Relaxed structures from a DFT study of the (031) twin boundary in monoclinic HfO2

They can include metastable forms and reference structures, such as a clean host or a free molecule. Learned potentials proposed many of the starting structures, and made any amorphous part.

One form of the boundary (72 Hf and 144 O atoms), relaxed in r2SCAN:
216
Lattice="5.1134 0 0 -2.4995 16.5028 0 -0.8608 -4.9317 30.1085" pbc="T T T"
Hf -0.038 7.156 0.069
O 0.697 2.785 0.357
O 1.487 11.208 0.439
O 3.496 3.836 0.451
O 3.026 1.019 0.596
Hf 1.283 15.519 0.565
O 3.341 7.696 1.036
O -1.316 10.442 1.212
Hf 3.063 12.45 1.2
O 0.256 0.282 1.272
O 1.068 8.786 1.323
Hf 1.775 4.447 1.407
Hf 4.228 2.228 1.679
O 0.601 6.274 1.901
O 2.451 14.268 2.08
O 0.087 15.2 2.169
O -0.344 12.542 2.334
Hf 0.41 10.575 2.353
O 2.549 2.898 2.602
O 2.926 5.586 2.657
Hf 2.153 7.568 2.749
O 0.198 3.848 2.796
O 1.981 11.818 3.046
Hf -1.583 15.915 3.089
O -0.224 1.341 3.496
Hf 0.909 13.7 3.467
Hf -0.455 5.64 3.742
O -1.216 7.672 3.838
O 1.519 9.39 3.884
O 2.166 0.665 4.044
O -0.784 10.479 4.073
Hf 1.344 2.623 4.218
O 1.963 15.385 4.397
O 1.104 6.833 4.455
O -0.748 14.38 4.563
Hf -0.12 8.765 5.125
Hf 2.607 10.976 5.093
Hf 3.818 0.721 5.247
O 0.727 4.431 5.24
O 1.697 12.9 5.25
O 3.076 2.703 5.327
O 3.488 5.459 5.471
O 0.396 1.933 5.983
Hf -2.017 14.063 6.075
O -1.731 9.361 6.271
Hf 1.741 6.028 6.377
O -1.241 12.147 6.412
Hf -0.833 3.782 6.49
O 0.834 7.881 6.632
O 1.108 10.562 6.623
O -0.268 -0.482 6.738
O 2.348 0.218 6.677
Hf 3.229 -1.038 7.944
O 4.269 2.268 7.948
O 0.492 5.088 7.925
O 2.742 6.975 7.914
Hf 2.039 9.02 7.916
Hf 0.195 12.006 7.925
O 1.595 13.536 7.905
O -0.917 14.255 7.94
Hf 0.77 0.952 7.952
O 2.945 4.4 7.954
O -0.277 -0.497 9.162
O 2.343 0.196 9.233
O 0.838 7.879 9.185
O 1.103 10.57 9.225
Hf -0.843 3.751 9.416
Hf 1.757 6.005 9.438
O -1.72 9.393 9.539
O -1.228 12.168 9.461
Hf -1.977 14.087 9.83
O 0.384 1.905 9.932
O 3.486 5.438 10.387
O 3.074 2.686 10.588
O 0.729 4.405 10.642
O 1.702 12.938 10.607
Hf 3.815 0.698 10.67
Hf -0.119 8.776 10.68
Hf 2.602 11 10.744
O 1.111 6.824 11.348
O -0.728 14.398 11.345
O 4.488 -1.107 11.52
Hf 1.338 2.595 11.693
O -0.799 10.474 11.775
O 2.16 0.646 11.858
O -1.215 7.654 11.942
O 1.525 9.409 11.908
Hf -0.433 5.628 12.096
O -0.225 1.32 12.441
Hf 0.936 13.73 12.424
O 1.984 11.843 12.803
Hf 0.917 -0.574 12.868
Hf 2.15 7.585 13.023
O 0.216 3.827 13.112
O 2.942 5.571 13.18
O 2.549 2.827 13.321
Hf 0.405 10.619 13.459
O -0.348 12.578 13.517
O -0.152 -2.217 13.827
O 2.609 -1.27 13.771
O 0.622 6.292 13.888
Hf -0.867 2.197 14.28
Hf 1.825 4.435 14.429
O 1.064 8.834 14.443
O 0.266 0.286 14.702
O -1.767 7.744 14.694
O -1.288 10.514 14.665
Hf -2.013 12.508 14.705
Hf 3.767 -0.937 15.404
O 3.041 1.057 15.443
O 3.521 3.827 15.414
O 1.487 11.285 15.406
O 0.689 2.738 15.665
Hf -0.072 7.136 15.68
Hf 2.62 9.374 15.828
O 1.132 5.279 16.22
O -0.856 12.841 16.337
O 1.905 13.788 16.282
O 2.101 -1.007 16.592
Hf 1.349 0.952 16.65
O -0.796 8.744 16.788
O -1.188 6 16.928
O 1.537 7.744 16.996
Hf -0.397 3.986 17.086
Hf 0.836 12.145 17.241
O -0.231 -0.272 17.306
Hf 0.817 -2.159 17.685
O 1.978 10.251 17.668
Hf 2.186 5.943 18.012
O 0.229 2.162 18.201
O 2.968 3.917 18.166
O 2.552 1.097 18.334
O -0.407 10.925 18.25
Hf 0.415 8.976 18.416
O -2.735 12.678 18.588
O 2.482 -2.827 18.764
O 0.642 4.748 18.761
Hf -0.849 0.571 19.364
Hf 1.872 2.795 19.429
Hf -2.062 10.873 19.439
O 0.051 -1.367 19.502
O 1.024 7.166 19.467
O -1.32 8.885 19.52
O -1.732 6.133 19.721
O 1.369 9.666 20.176
Hf 3.73 -2.516 20.279
O 2.981 -0.597 20.647
O 3.474 2.178 20.57
Hf -0.004 5.566 20.671
Hf 2.597 7.82 20.692
O 0.651 1.001 20.883
O 0.915 3.692 20.923
O -0.59 11.375 20.876
O 2.03 12.068 20.947
O 2.67 -2.684 22.168
O 0.158 -1.965 22.203
Hf 1.558 -0.435 22.184
Hf -0.285 2.551 22.193
O -0.989 4.596 22.194
O 1.261 6.483 22.184
O -1.192 7.171 22.155
O -2.516 9.304 22.161
Hf 0.983 10.62 22.157
Hf -1.476 12.609 22.164
O -0.595 11.353 23.432
O 2.021 12.053 23.371
O 0.645 1.009 23.485
O 0.919 3.69 23.476
Hf 2.587 7.789 23.618
O 2.994 -0.576 23.697
Hf 0.012 5.543 23.732
O 3.484 2.21 23.838
Hf 3.77 -2.492 24.033
O 1.357 9.638 24.126
O -1.735 6.112 24.637
O -1.323 8.868 24.782
O 0.056 -1.329 24.859
O 1.026 7.14 24.868
Hf -2.065 10.85 24.862
Hf -0.854 0.595 25.016
Hf 1.873 2.806 24.983
O 2.501 -2.809 25.546
O -0.209 -3.814 25.711
O 0.649 4.739 25.653
Hf 0.409 8.948 25.89
O 2.537 1.092 26.035
O -0.413 10.906 26.065
O 0.234 2.181 26.225
O 2.97 3.899 26.271
Hf 2.208 5.931 26.367
Hf 0.844 -2.129 26.642
O 1.977 10.23 26.612
Hf 3.336 -4.344 27.019
O -0.228 -0.247 27.063
O 1.555 7.723 27.313
Hf -0.4 4.003 27.359
O -1.173 5.985 27.452
O -0.796 8.673 27.507
O 2.097 -0.971 27.775
Hf 1.343 0.996 27.756
O 1.666 -3.629 27.94
O -0.698 -2.697 28.028
O 1.152 5.297 28.208
Hf -2.475 9.343 28.429
Hf -0.022 7.124 28.702
O 0.685 2.785 28.785
O 1.497 11.289 28.837
Hf -1.31 -0.879 28.908
O 3.069 1.129 28.897
O -1.588 3.875 29.072
Hf 0.471 -3.948 29.543
O -1.273 10.552 29.512
O 0.266 0.363 29.67
O -1.742 7.735 29.657
O 1.056 8.786 29.751
Hf 1.791 4.416 30.039

One form of the boundary (74 Hf and 148 O atoms), relaxed in r2SCAN:
222
Lattice="5.1134 0 0 -2.4995 16.5028 0 -0.2104 -5.1101 31.2265" pbc="T T T"
Hf 2.604 7.159 0.233
O -1.097 11.184 0.184
O 3.287 2.795 0.506
Hf -1.278 15.537 0.485
O 0.525 1.072 0.564
O 0.975 3.834 0.676
O 1.204 10.468 0.981
Hf 0.444 12.482 0.964
O 0.851 7.771 1.135
O 3.615 8.793 1.177
O 2.788 0.335 1.318
Hf 4.366 4.42 1.629
Hf 1.694 2.201 1.84
O -0.198 14.289 1.915
Hf 2.877 10.504 2.126
O 2.172 12.512 2.09
O 2.639 15.399 2.136
O 3.29 6.329 2.175
O -0.059 2.747 2.75
Hf -0.187 7.515 2.815
O -0.629 11.786 2.773
O 2.792 3.847 2.937
O 0.463 5.489 2.932
Hf 0.916 15.972 3.133
Hf -1.797 13.742 3.239
O -0.951 9.277 3.63
O 2.309 1.332 3.707
O 1.739 10.125 3.809
O 1.469 7.542 4.009
Hf 2.219 5.565 4.078
O 1.549 14.264 4.073
Hf 3.94 2.582 4.417
O -0.712 15.342 4.401
O 4.552 0.529 4.477
Hf -0.021 10.994 4.592
O -1.145 12.787 5.003
O 3.821 7.032 5.064
Hf 2.677 8.775 5.143
O 3.12 4.169 5.44
O 0.509 2.679 5.461
Hf 1.208 0.595 5.553
O 1.339 12.038 5.56
O 0.99 5.485 5.722
Hf 0.405 14.003 5.732
O -1.374 10.349 6.014
O 2.215 14.256 6.582
O 1.306 8.474 6.684
Hf 0.027 6.932 6.839
O 2.473 -0.849 6.884
O 2.347 1.834 6.876
Hf 1.596 3.861 6.867
Hf 2.963 12.346 6.9
O 0.089 0.309 7.221
O -0.24 12.701 7.543
O 3.637 7.766 7.815
O 2.011 11.005 8.066
Hf 4.013 -1.145 8.213
O 0.358 2.898 8.177
O 0.543 5.519 8.288
Hf 1.331 1.099 8.591
O 2.844 4.393 8.569
Hf 2.466 9.14 8.693
O 2.447 13.445 8.789
O 3.144 0.52 9.301
Hf 0.796 12.267 9.35
O 1.252 7.8 9.525
O 0.203 14.326 9.563
O 0.357 -0.544 9.651
Hf -0.656 3.783 9.656
Hf 1.951 5.858 9.888
O -1.34 9.311 10.24
O 1.363 10.334 10.34
O 0.565 1.895 10.391
O -0.922 12.074 10.432
Hf -1.595 14.103 10.497
O 3.803 5.549 10.712
O 3.347 2.707 10.965
O 0.96 4.406 10.959
Hf 4.156 0.606 11.072
O 1.871 12.773 11.238
Hf 0.337 8.711 11.308
Hf 2.967 10.908 11.6
O 1.405 6.809 11.807
O 4.777 -1.199 11.992
O 2.391 0.554 12.118
Hf 1.64 2.549 12.091
O -0.532 14.248 12.216
Hf -0.172 5.591 12.531
O -0.439 10.256 12.545
O -0.878 7.574 12.567
O 1.893 9.253 12.715
O 0.077 1.26 12.894
Hf 1.225 13.657 13.044
Hf 1.241 -0.627 13.363
O 0.521 3.787 13.481
O 2.345 11.747 13.478
O 3.212 5.441 13.595
Hf 2.506 7.459 13.662
O 2.813 2.717 13.773
Hf 0.746 10.477 14.201
O 0.032 12.473 14.222
O 2.973 -1.214 14.272
O 0.166 -2.263 14.413
O 0.924 6.179 14.435
Hf -0.569 2.145 14.701
Hf 2.086 4.34 14.925
O 0.579 0.259 15.179
O 1.389 8.665 15.188
O -0.981 10.375 15.311
Hf -1.714 12.41 15.303
O -1.446 7.572 15.365
Hf 4.118 -1.017 15.924
O 3.384 1.018 15.916
O 3.849 3.821 15.861
O 1.015 2.728 16.039
O 1.824 11.134 16.047
Hf 0.318 7.052 16.301
Hf 2.973 9.247 16.526
O 1.479 5.213 16.792
O 2.237 13.656 16.813
O 2.371 -1.08 17.005
Hf 1.657 0.916 17.025
O -0.569 12.606 16.955
O -0.409 8.675 17.454
Hf -0.102 3.934 17.565
O -0.809 5.951 17.632
O 0.059 -0.355 17.749
O 1.883 7.606 17.745
Hf 1.162 12.019 17.864
Hf 1.179 -2.265 18.183
O 2.327 10.133 18.333
O 0.511 2.14 18.511
O 2.842 1.137 18.681
O 3.282 3.819 18.66
Hf 2.576 5.802 18.696
O 2.936 -2.855 19.01
Hf 0.763 8.843 19.136
O 0.012 10.839 19.108
O -2.374 12.592 19.234
O 0.998 4.584 19.42
Hf -0.564 0.485 19.627
Hf 2.066 2.681 19.919
O 0.532 -1.38 19.988
Hf -1.753 10.786 20.154
O 1.444 6.987 20.267
O -0.944 8.685 20.261
O -1.399 5.844 20.515
Hf 3.998 -2.71 20.729
O 3.326 -0.682 20.795
O 1.839 9.498 20.835
O 1.041 1.058 20.887
O 3.744 2.082 20.987
Hf 0.453 5.535 21.339
Hf 3.059 7.609 21.571
O 2.046 11.937 21.576
O 2.2 -2.933 21.664
O 1.152 3.592 21.702
Hf 1.608 -0.874 21.877
O -0.74 10.873 21.925
O -0.043 -2.053 22.438
Hf -0.062 2.253 22.533
Hf 1.073 10.294 22.636
O -0.44 7 22.658
O 1.86 5.873 22.939
O 2.046 8.495 23.049
Hf -1.61 12.537 23.014
O 0.392 0.388 23.161
O -1.233 3.627 23.411
O 2.644 -1.309 23.684
O 2.315 11.084 24.006
Hf -0.559 -0.953 24.327
O -0.069 12.242 24.342
Hf 2.377 4.461 24.388
Hf 0.807 7.531 24.359
O 0.057 9.558 24.351
O 1.098 2.918 24.543
O 0.188 -2.864 24.644
O 3.777 1.044 25.212
Hf 1.999 -2.61 25.495
O 1.413 5.908 25.504
O 1.064 -0.645 25.666
Hf 1.195 10.797 25.673
O -0.717 7.223 25.787
O 1.895 8.714 25.765
Hf -0.274 2.618 26.083
O 3.549 -1.395 26.223
O -1.417 4.361 26.162
Hf 2.424 0.399 26.634
O -2.149 10.864 26.749
O 3.116 -3.949 26.826
Hf -1.537 8.81 26.809
Hf 0.184 5.828 27.148
O 0.854 -2.872 27.153
O 0.935 3.851 27.217
O 0.665 1.268 27.418
O 0.095 10.061 27.52
O 3.355 2.116 27.596
Hf 4.201 -2.349 27.987
Hf 1.488 -4.579 28.093
O 1.94 5.904 28.294
O -0.388 7.546 28.289
Hf 2.59 3.877 28.411
O 3.033 -0.394 28.453
O 2.462 8.645 28.477
O -0.235 -4.006 29.091
O 0.231 -1.12 29.136
Hf -0.473 0.888 29.1
O -0.887 5.064 29.052
O 2.602 -2.897 29.312
Hf 0.71 9.191 29.386
Hf -1.963 6.973 29.597
O -0.385 11.058 29.909
O -1.211 2.6 30.049
O 1.553 3.621 30.092
O 1.2 0.925 30.246
Hf 1.959 -1.089 30.263
O 1.428 7.558 30.551
Hf 3.682 -4.145 30.742
O -0.883 8.598 30.72
O 1.878 10.32 30.663
O 3.5 0.209 31.043
Hf -0.201 4.234 30.994

One form of the boundary (72 Hf and 144 O atoms), relaxed in r2SCAN:
216
Lattice="5.1134 0 0 -2.4995 16.5028 0 -0.9322 -5.0037 30.2146" pbc="T T T"
Hf 1.269 15.407 0.074
O 0.184 2.956 0.428
O 1.998 11.04 0.367
O -0.32 12.097 0.464
Hf -0.021 7.266 0.558
O -0.783 9.271 0.6
O -0.468 15.946 1.035
O 2.493 2.189 1.21
Hf 1.761 4.196 1.187
O 4.875 0.537 1.322
O 1.569 8.527 1.259
Hf 3.073 12.701 1.427
Hf 0.413 10.483 1.684
O 1.907 14.527 1.908
O 1.149 6.015 2.07
O 3.903 6.952 2.172
Hf 4.224 2.329 2.345
O 3.465 4.295 2.328
O -1.266 11.149 2.624
O -0.887 13.841 2.681
Hf -1.652 15.825 2.749
O 1.494 12.098 2.814
O 0.68 3.572 3.035
Hf 2.221 7.661 3.071
Hf -0.39 5.444 3.462
O 1.063 9.575 3.464
O 2.581 -0.569 3.842
Hf 0.851 13.895 3.76
O 0.224 1.153 3.882
O 3.447 8.912 4.05
O 3.036 2.235 4.071
Hf 2.647 10.862 4.242
O 0.676 7.115 4.394
O 2.392 15.116 4.459
O 3.086 6.137 4.583
Hf 3.695 0.525 5.116
Hf 1.312 2.731 5.095
O 0.411 4.65 5.241
Hf 0.005 8.936 5.216
O 2.086 12.685 5.245
O -0.764 10.935 5.402
O -0.259 13.738 5.512
O 1.576 10.088 5.923
Hf 1.805 5.803 6.08
O 2.109 1.132 6.283
O 2.582 3.9 6.418
Hf -2.044 14.364 6.378
Hf 0.538 12.033 6.487
O 4.704 -0.284 6.63
O -0.159 2.351 6.641
O -1.408 8.545 6.75
O 1.047 7.748 6.759
O 1.49 -1.274 7.945
Hf 0.773 0.808 7.937
Hf 4.016 3.752 7.938
O 0.299 5.27 7.911
O 1.901 13.631 7.893
O 2.9 6.011 7.96
Hf -0.548 7.188 7.967
Hf 2.133 9.181 7.995
O 1.515 11.086 8.019
O -0.757 12.448 7.981
O -0.422 -0.304 9.224
O -0.165 2.35 9.232
O 1.009 7.705 9.207
O -1.461 8.449 9.256
Hf -2.068 14.322 9.446
O 2.586 3.906 9.484
Hf 0.429 11.945 9.52
O 2.109 1.143 9.573
Hf 1.842 5.811 9.862
O 1.504 10.015 10.083
O -0.322 13.683 10.405
O 0.4 4.674 10.64
O -0.854 10.853 10.573
Hf 3.676 0.499 10.737
O 2.016 12.621 10.689
Hf 1.296 2.736 10.772
Hf -0.053 8.858 10.78
O -0.246 -1.429 11.38
O 3.085 6.129 11.373
O 0.677 7.095 11.593
Hf 2.573 10.796 11.748
O 3.006 2.201 11.809
O 0.21 1.136 11.948
O -1.721 8.862 11.943
O 2.558 -0.619 11.989
Hf 0.842 13.854 12.128
Hf -0.388 5.44 12.463
O 1.008 9.518 12.557
O 0.664 3.565 12.83
Hf 2.178 7.642 12.967
Hf 0.817 -0.702 13.068
O 1.467 12.046 13.16
O -0.908 13.787 13.203
O -1.311 11.051 13.367
Hf -0.908 2.335 13.498
O 3.437 4.291 13.551
O -1.228 6.94 13.831
O 4.397 -1.994 13.937
O 1.124 5.991 13.884
Hf 0.378 10.421 14.353
O -0.259 0.545 14.485
Hf -2.028 12.662 14.468
O 2.017 -0.565 14.746
O 2.503 2.221 14.701
Hf 1.777 4.219 14.739
O 1.53 8.491 14.798
O 0.152 3.009 15.417
Hf -0.096 7.28 15.475
O -0.821 9.278 15.514
O -0.336 12.064 15.468
Hf 3.71 -1.163 15.747
O 1.941 10.954 15.729
Hf 1.303 1.078 15.862
O 0.557 5.508 16.331
O -2.716 13.493 16.278
O 2.909 4.56 16.383
O -1.755 7.208 16.664
Hf 2.589 9.164 16.717
O 2.993 0.448 16.847
O 2.59 -2.288 17.012
O 0.215 -0.547 17.055
Hf 0.864 12.201 17.146
Hf -0.496 3.857 17.248
O 1.018 7.935 17.385
O 0.674 1.981 17.658
Hf 2.069 6.059 17.751
Hf 0.84 -2.355 18.086
O -0.876 12.118 18.226
O 3.403 2.637 18.271
O 1.471 10.363 18.266
O -1.324 9.298 18.405
Hf -0.891 0.703 18.466
O 1.004 4.404 18.621
O -1.403 5.371 18.842
O 1.928 12.928 18.835
Hf 1.735 2.641 19.435
Hf 0.386 8.763 19.442
O -0.335 -1.122 19.526
Hf -1.994 11 19.477
O 2.535 0.646 19.642
O 1.281 6.825 19.575
O 2.004 -2.184 19.809
O 0.178 1.484 20.131
Hf -0.16 5.688 20.353
O -0.427 10.356 20.642
Hf 1.253 -0.446 20.695
O -0.904 7.593 20.731
Hf 3.75 -2.822 20.769
O 3.143 3.05 20.959
O 0.673 3.794 21.008
O 1.846 9.149 20.982
O 2.104 11.803 20.99
O 2.439 -0.949 22.234
O 0.167 0.413 22.195
Hf -0.451 2.318 22.219
Hf 2.229 4.312 22.248
O -0.219 -2.132 22.322
O -1.218 5.488 22.255
O 1.382 6.23 22.304
Hf -2.334 7.747 22.277
Hf 0.909 10.691 22.277
O 0.192 12.773 22.27
O 3.09 2.954 23.465
O 0.635 3.751 23.455
O 1.841 9.148 23.573
O -3.022 11.783 23.585
Hf 1.144 -0.534 23.728
Hf 3.726 -2.865 23.837
O -0.901 7.599 23.797
O -0.427 10.367 23.932
Hf -0.124 5.696 24.135
O 0.106 1.411 24.292
O 1.94 -2.239 24.703
O 2.445 0.564 24.813
O -0.405 -1.185 24.97
Hf 1.676 2.563 24.999
O 1.271 6.849 24.973
Hf 0.37 8.768 25.12
Hf -2.014 10.974 25.099
O -1.404 5.362 25.632
O -0.711 -3.617 25.756
O 1.006 4.384 25.82
Hf -0.965 0.637 25.972
O -1.355 9.264 26.143
O -1.765 2.587 26.165
O 1.457 10.347 26.333
O -0.9 12.068 26.372
Hf 0.831 -2.396 26.454
O 0.619 1.924 26.751
Hf 2.072 6.055 26.753
Hf -0.539 3.838 27.143
O 1.002 7.928 27.18
O 0.187 -0.599 27.4
Hf 3.334 -4.326 27.465
O 2.569 -2.342 27.534
O 2.947 0.35 27.591
O -1.783 7.204 27.887
Hf -2.542 9.17 27.87
O -2.221 4.547 28.043
O 0.533 5.484 28.145
O -0.225 -3.028 28.307
Hf 1.268 1.016 28.531
Hf -1.392 -1.202 28.787
O -3.193 10.962 28.892
O 0.112 2.972 28.956
Hf -0.079 7.303 29.027
O -0.811 9.31 29.005
O 2.149 -4.447 29.179
O 2.465 2.228 29.614
Hf 1.703 4.233 29.657
O 2.002 -0.598 29.751
O -0.316 0.459 29.847
O 1.498 8.543 29.787
Hf 0.413 -3.908 30.14

One form of the boundary (74 Hf and 148 O atoms), relaxed in r2SCAN:
222
Lattice="5.1134 0 0 -2.4995 16.5028 0 1.977 7.7284 31.305" pbc="T T T"
Hf -0.027 7.133 0.121
O 1.504 11.268 0.343
O 0.68 2.738 0.396
O 3.064 1.05 0.535
O 3.48 3.75 0.581
Hf 1.284 15.557 0.565
O 3.38 7.764 1.073
O -1.301 10.541 1.062
Hf 3.09 12.563 1.087
O 1.05 8.788 1.207
O -2.25 16.827 1.333
Hf 1.747 4.339 1.493
Hf 4.239 2.162 1.815
O 0.603 6.251 1.945
O 2.443 14.347 2.062
Hf 0.429 10.631 2.153
O -0.289 12.648 2.173
O 0.145 15.401 2.258
O 2.912 5.523 2.672
Hf 2.166 7.544 2.683
O 2.503 2.734 2.76
O 0.168 3.789 2.83
O 1.991 11.91 2.953
Hf -1.6 15.969 3.201
Hf 0.879 13.783 3.441
O 1.524 9.376 3.628
O 4.902 1.302 3.694
Hf 4.626 5.559 3.765
O 3.875 7.572 3.828
O -0.766 10.455 3.806
O -0.888 14.298 4.34
Hf 1.382 2.508 4.458
O 1.088 6.879 4.467
O 1.962 15.388 4.546
O -0.408 17.007 4.559
Hf 2.602 11.026 4.772
Hf -0.071 8.803 4.942
O 0.766 4.376 5.226
O 1.488 12.891 5.32
O 3.461 5.163 5.446
O 2.991 2.605 5.699
Hf 1.339 17.147 5.718
O 3.297 9.367 5.79
Hf 3.117 14.158 6.011
O 1.023 10.411 6.131
O 3.735 12.123 6.101
Hf 1.736 6.032 6.237
O 5.349 2.02 6.299
Hf 4.395 3.777 6.672
O 0.641 7.836 6.703
O 2.266 15.704 7.042
Hf 0.377 12.191 7.126
O -0.307 14.275 7.104
O 3.116 7.051 7.23
Hf 2.189 9.028 7.442
O 0.414 5.336 7.649
O 0.263 17.138 7.577
O 4.017 9.19 8.288
O 3.311 3.543 8.438
O 1.635 13.302 8.41
Hf 0.867 15.333 8.523
Hf 4.777 7.285 8.554
O 1.781 10.571 8.721
O -0.589 11.722 8.848
Hf -0.308 18.465 9.017
O 1.574 7.601 9.269
O 5.576 2.658 9.485
O 3.871 5.943 9.756
O -0.279 14.237 9.814
Hf 3.393 10.265 9.918
O -0.072 16.768 10.143
Hf 0.749 12.451 10.168
Hf 4.382 4.09 10.316
O 2.248 15.755 10.26
O 4.307 8.347 10.5
Hf 2.647 7.169 11.02
O 2.561 11.963 10.957
O 0.623 19.11 10.956
O 2.094 9.215 11.312
O -0.234 10.84 11.328
Hf 3.894 15.138 11.315
Hf 1.403 17.191 11.621
O 5.678 4.174 11.919
O 3.279 5.153 11.997
O -0.003 13.268 12.007
O 0.951 6.928 12.118
Hf 0.285 8.968 12.19
O 3.24 16.916 12.41
Hf 3.578 11.988 12.722
O 2.788 14.074 12.662
O 0.4 15.771 12.674
Hf 2.224 3.615 12.999
O 3.749 7.591 12.967
Hf 4.856 5.778 13.307
O 0.797 18.255 13.402
O 4.19 10.139 13.676
O 1.793 11.882 13.743
Hf 1.043 13.913 13.716
O 1.345 9.019 13.95
Hf -0.762 16.992 14.213
O 3.632 18.984 14.243
O 1.485 5.154 14.254
O 3.797 4.146 14.413
O 4.601 12.626 14.52
Hf 3.143 8.511 14.764
Hf 0.675 10.725 15.004
O -0.097 15.169 15.117
O 4.283 6.607 15.249
O 2.594 16.865 15.239
O 2.179 14.056 15.399
Hf 1.928 18.879 15.368
Hf 2.663 5.352 15.937
O 2.412 10.175 15.906
O 1.997 7.366 16.066
O 0.308 17.624 16.056
O 4.687 9.063 16.188
Hf 3.916 13.506 16.301
Hf 1.448 15.72 16.541
O -0.01 11.605 16.785
O 0.794 20.085 16.892
O 0.959 5.248 17.062
Hf 5.353 7.239 17.092
O 3.106 19.077 17.051
O 3.246 15.212 17.355
Hf 3.548 10.318 17.589
O 2.798 12.349 17.562
O 0.401 14.092 17.629
O 3.793 5.976 17.903
Hf -0.265 18.453 17.998
O 0.842 16.64 18.338
Hf 2.367 20.616 18.306
O 4.191 8.46 18.631
O 1.802 10.157 18.643
Hf 1.013 12.243 18.583
O 1.351 7.315 18.895
Hf 4.306 15.263 19.115
O 3.64 17.303 19.187
O 4.594 10.963 19.298
O 1.312 19.079 19.308
O -1.087 20.057 19.386
Hf 3.188 7.041 19.684
Hf 0.697 9.093 19.99
O 4.825 13.391 19.977
O 2.497 15.016 19.993
O 3.968 5.121 20.349
O 2.03 12.268 20.348
Hf 1.944 17.062 20.285
O 0.284 15.884 20.805
O 2.343 8.476 21.045
Hf 0.209 20.141 20.989
Hf 3.842 11.78 21.137
O 4.663 7.464 21.162
Hf 1.198 13.966 21.387
O 4.87 9.995 21.491
O 0.72 18.289 21.549
O -0.985 21.573 21.82
O 3.017 16.63 22.036
Hf 4.899 5.766 22.288
O 5.18 12.509 22.457
O 2.81 13.661 22.584
Hf 3.724 8.898 22.782
Hf -0.186 16.946 22.751
O 2.955 10.929 22.895
O 1.28 20.688 22.867
O 0.573 15.042 23.017
O 4.328 7.093 23.728
O 4.177 18.895 23.656
Hf 2.402 15.203 23.863
O 1.475 17.18 24.075
O 4.898 9.956 24.201
Hf 4.214 12.04 24.179
O 2.325 8.527 24.263
O 3.95 16.395 24.602
Hf 0.196 20.454 24.633
O -0.758 22.211 25.006
Hf 2.855 18.2 25.068
O 0.855 12.109 25.204
O 3.568 13.82 25.174
Hf 1.474 10.073 25.294
O 1.294 14.864 25.515
Hf 3.252 7.085 25.587
O 1.6 21.627 25.606
O 1.13 19.068 25.859
O 3.103 11.341 25.985
O 3.825 19.855 26.078
Hf 4.662 15.429 26.363
Hf 1.989 13.206 26.533
O 4.999 7.225 26.745
O 2.628 8.843 26.759
O 3.503 17.352 26.838
Hf 3.209 21.723 26.847
O 5.479 9.933 26.965
O 5.357 13.776 27.499
O 0.716 16.659 27.477
Hf -0.035 18.672 27.54
O -0.311 22.929 27.611
O 3.067 14.855 27.677
Hf 3.712 10.448 27.864
Hf 6.191 8.262 28.104
O 2.6 12.321 28.351
O 4.423 20.443 28.475
O 2.088 21.497 28.545
Hf 2.425 16.687 28.622
O 1.679 18.708 28.633
O 4.446 8.83 29.047
O 4.88 11.583 29.132
O 2.148 9.885 29.243
Hf 4.162 13.6 29.152
O 3.988 17.98 29.36
Hf 0.352 22.069 29.49
Hf 2.844 19.893 29.812
O 6.841 7.404 29.972
O 3.54 15.444 30.098
Hf 1.501 11.668 30.218
O 5.892 13.69 30.243
O 1.211 16.467 30.232
Hf 3.307 8.675 30.74
O 1.111 20.482 30.723
O 1.527 23.181 30.77
O 3.911 21.493 30.909
O 3.087 12.963 30.962
Hf 4.618 17.098 31.184
